Relaxed surfaces of MnSn2 (I4/mcm)

Miller indices refer to the conventional cell with roughly a = 6.8 Å, c = 5.5 Å. A slab's termination, or an adsorbate's site, needn't be the most stable one. Unless it was free, the lattice is the bulk crystal's, which may come from another functional.

A (110) slab (16 Mn and 32 Sn atoms), relaxed in RPBE with the first 24 atoms held:
48
Lattice="9.5793 0 0 0 11.1457 0 0 0 22.3067" pbc="T T F"
Sn 2.395 0 5.848
Sn 7.184 2.786 5.822
Sn 2.395 5.573 5.848
Sn 7.184 8.359 5.822
Mn 4.798 1.394 6.75
Mn 9.571 1.394 6.75
Mn 4.798 4.179 6.75
Mn 9.571 4.179 6.75
Mn 4.798 6.967 6.75
Mn 9.571 6.967 6.75
Mn 4.798 9.752 6.75
Mn 9.571 9.752 6.75
Sn 7.184 0 7.316
Sn 2.395 2.786 7.323
Sn 7.184 5.573 7.316
Sn 2.395 8.359 7.323
Sn 0.842 0 9.127
Sn 3.947 0 9.127
Sn 5.565 2.786 9.127
Sn 8.804 2.786 9.127
Sn 0.842 5.573 9.127
Sn 3.947 5.573 9.127
Sn 5.565 8.359 9.127
Sn 8.804 8.359 9.127
Sn 7.184 0 10.635
Sn 7.184 5.573 10.635
Sn 2.395 2.786 10.756
Sn 2.395 8.359 10.756
Mn 4.813 1.363 11.498
Mn 9.556 1.363 11.498
Mn 4.813 4.21 11.498
Mn 9.556 4.21 11.498
Mn 4.813 6.936 11.498
Mn 9.556 6.936 11.498
Mn 4.813 9.782 11.498
Mn 9.556 9.782 11.498
Sn 7.184 2.786 12.304
Sn 7.184 8.359 12.304
Sn 2.395 0 12.365
Sn 2.395 5.573 12.365
Sn 5.575 0 13.919
Sn 8.793 0 13.919
Sn 0.817 2.786 13.899
Sn 3.972 2.786 13.899
Sn 5.575 5.573 13.919
Sn 8.793 5.573 13.919
Sn 0.817 8.359 13.899
Sn 3.972 8.359 13.899

A (110) slab with H added as an adsorbate (1 H, 16 Mn and 32 Sn atoms, net moment 0.3 μB), relaxed in RPBE with the first 24 atoms held:
49
Lattice="9.5793 0 0 0 11.1457 0 0 0 22.3067" pbc="T T F"
Sn 5.568 0 5.863
Sn 8.801 0 5.863
Sn 0.824 2.786 5.885
Sn 3.965 2.786 5.885
Sn 5.568 5.573 5.863
Sn 8.801 5.573 5.863
Sn 0.824 8.359 5.885
Sn 3.965 8.359 5.885
Sn 2.395 0 7.436
Sn 2.395 5.573 7.436
Sn 7.184 2.786 7.499
Sn 7.184 8.359 7.499
Mn 0 1.369 8.285
Mn 4.79 1.369 8.285
Mn 0 4.204 8.285
Mn 4.79 4.204 8.285
Mn 0 6.942 8.285
Mn 4.79 6.942 8.285
Mn 0 9.776 8.285
Mn 4.79 9.776 8.285
Sn 7.184 0 9.127
Sn 2.395 2.786 9.06
Sn 7.184 5.573 9.127
Sn 2.395 8.359 9.06
Sn 5.561 2.802 10.636
Sn 5.561 8.343 10.636
Sn 0.879 0 10.665
Sn 3.912 0 10.684
Sn 8.839 2.772 10.684
Sn 0.88 5.573 10.673
Sn 3.914 5.573 10.666
Sn 8.839 8.374 10.684
Sn 7.196 0 12.304
Sn 2.405 2.771 12.511
Sn 7.201 5.573 12.48
Sn 2.405 8.375 12.511
Mn 4.855 1.406 13.016
Mn 0.011 4.173 13.046
Mn 4.817 4.176 13.029
Mn 0.011 6.972 13.046
Mn 4.817 6.97 13.029
Mn 4.855 9.74 13.016
Mn 0.016 1.334 13.092
Mn 0.016 9.812 13.092
Sn 7.223 2.756 13.928
Sn 7.223 8.389 13.928
Sn 2.539 0 13.97
Sn 2.415 5.573 13.952
H 9.289 0 14.158

A (110) slab with Cl added as an adsorbate (1 Cl, 16 Mn and 32 Sn atoms, net moment 0.8 μB), relaxed in RPBE with the first 24 atoms held:
49
Lattice="9.5793 0 0 0 11.1457 0 0 0 22.3067" pbc="T T F"
Sn 5.568 0 5.863
Sn 8.801 0 5.863
Sn 0.824 2.786 5.885
Sn 3.965 2.786 5.885
Sn 5.568 5.573 5.863
Sn 8.801 5.573 5.863
Sn 0.824 8.359 5.885
Sn 3.965 8.359 5.885
Sn 2.395 0 7.436
Sn 2.395 5.573 7.436
Sn 7.184 2.786 7.499
Sn 7.184 8.359 7.499
Mn 0 1.369 8.285
Mn 4.79 1.369 8.285
Mn 0 4.204 8.285
Mn 4.79 4.204 8.285
Mn 0 6.942 8.285
Mn 4.79 6.942 8.285
Mn 0 9.776 8.285
Mn 4.79 9.776 8.285
Sn 7.184 0 9.127
Sn 2.395 2.786 9.06
Sn 7.184 5.573 9.127
Sn 2.395 8.359 9.06
Sn 5.555 2.8 10.624
Sn 5.555 8.346 10.624
Sn 0.843 0 10.716
Sn 3.923 0 10.66
Sn 8.854 2.766 10.691
Sn 0.876 5.573 10.674
Sn 3.903 5.573 10.652
Sn 8.854 8.38 10.691
Sn 7.208 0 12.26
Sn 7.175 5.573 12.391
Sn 2.397 2.811 12.493
Sn 2.397 8.335 12.493
Mn 4.881 1.418 12.97
Mn 4.784 4.188 13.011
Mn 9.568 4.182 13.047
Mn 4.784 6.957 13.011
Mn 9.568 6.964 13.047
Mn 4.881 9.728 12.97
Mn 0.005 1.36 13.266
Mn 0.005 9.786 13.266
Sn 2.659 0 13.818
Sn 7.169 2.827 13.864
Sn 7.169 8.319 13.864
Sn 2.392 5.573 13.98
Cl 9.2 0 15.28

A (110) slab (16 Mn and 32 Sn atoms), relaxed in RPBE with the first 24 atoms held:
48
Lattice="9.5793 0 0 0 11.1457 0 0 0 22.3067" pbc="T T F"
Sn 5.568 0 5.863
Sn 8.801 0 5.863
Sn 0.824 2.786 5.885
Sn 3.965 2.786 5.885
Sn 5.568 5.573 5.863
Sn 8.801 5.573 5.863
Sn 0.824 8.359 5.885
Sn 3.965 8.359 5.885
Sn 2.395 0 7.436
Sn 2.395 5.573 7.436
Sn 7.184 2.786 7.499
Sn 7.184 8.359 7.499
Mn 0 1.369 8.285
Mn 4.79 1.369 8.285
Mn 0 4.204 8.285
Mn 4.79 4.204 8.285
Mn 0 6.942 8.285
Mn 4.79 6.942 8.285
Mn 0 9.776 8.285
Mn 4.79 9.776 8.285
Sn 7.184 0 9.127
Sn 2.395 2.786 9.06
Sn 7.184 5.573 9.127
Sn 2.395 8.359 9.06
Sn 0.877 0 10.666
Sn 3.919 0 10.668
Sn 5.558 2.786 10.654
Sn 8.818 2.786 10.656
Sn 0.875 5.573 10.665
Sn 3.92 5.573 10.666
Sn 5.558 8.36 10.654
Sn 8.817 8.36 10.656
Sn 7.191 0 12.459
Sn 2.401 2.784 12.481
Sn 7.191 5.573 12.453
Sn 2.401 8.361 12.48
Mn 4.804 1.394 13.04
Mn 9.576 1.394 13.039
Mn 4.805 4.179 13.034
Mn 9.577 4.18 13.037
Mn 4.805 6.968 13.035
Mn 9.577 6.966 13.037
Mn 4.804 9.752 13.04
Mn 9.577 9.751 13.04
Sn 2.402 5.573 13.946
Sn 2.4 0 13.951
Sn 7.19 2.789 13.962
Sn 7.19 8.357 13.964
